Relaxed crystal structures

RbRhP (P4/nmm), relaxed in r2SCAN:
{"group": "P4/nmm", "origin": 2, "cell": {"a": 3.945, "c": 11.29}, "sites": [["Rb", "2c", 0.25, 0.25, 0.2876], ["Rh", "2a", 0.75, 0.25, 0], ["P", "2c", 0.25, 0.25, 0.8887]]}

Mg3Ir2P2 (Cmcm), relaxed in r2SCAN:
{"group": "Cmcm", "cell": {"a": 3.647, "b": 9.515, "c": 13.144}, "sites": [["Mg", "4c", 0, 0.0167, 0.25], ["Mg", "8f", 0, 0.2974, 0.6058], ["Ir", "4a", 0, 0, 0], ["Ir", "4c", 0, 0.3046, 0.25], ["P", "8f", 0, 0.4154, 0.0964]]}

Mg3Ir2P2 (Immm), relaxed in r2SCAN:
{"group": "Immm", "cell": {"a": 3.271, "b": 4.135, "c": 17.444}, "sites": [["Mg", "2a", 0, 0, 0], ["Mg", "4j", 0.5, 0, 0.183], ["Ir", "4i", 0, 0, 0.4244], ["P", "4j", 0.5, 0, 0.3334]]}

CaCu4P2 (P21/c), relaxed in r2SCAN:
{"group": "P2_1/c", "cell": {"a": 7.822, "b": 4.066, "c": 6.838, "beta": 107.77}, "sites": [["Ca", "2a", 0, 0, 0], ["Cu", "4e", 0.4379, 0.0641, 0.1458], ["Cu", "4e", 0.2976, 0.5435, 0.934], ["P", "4e", 0.2519, 0.0308, 0.7553]]}
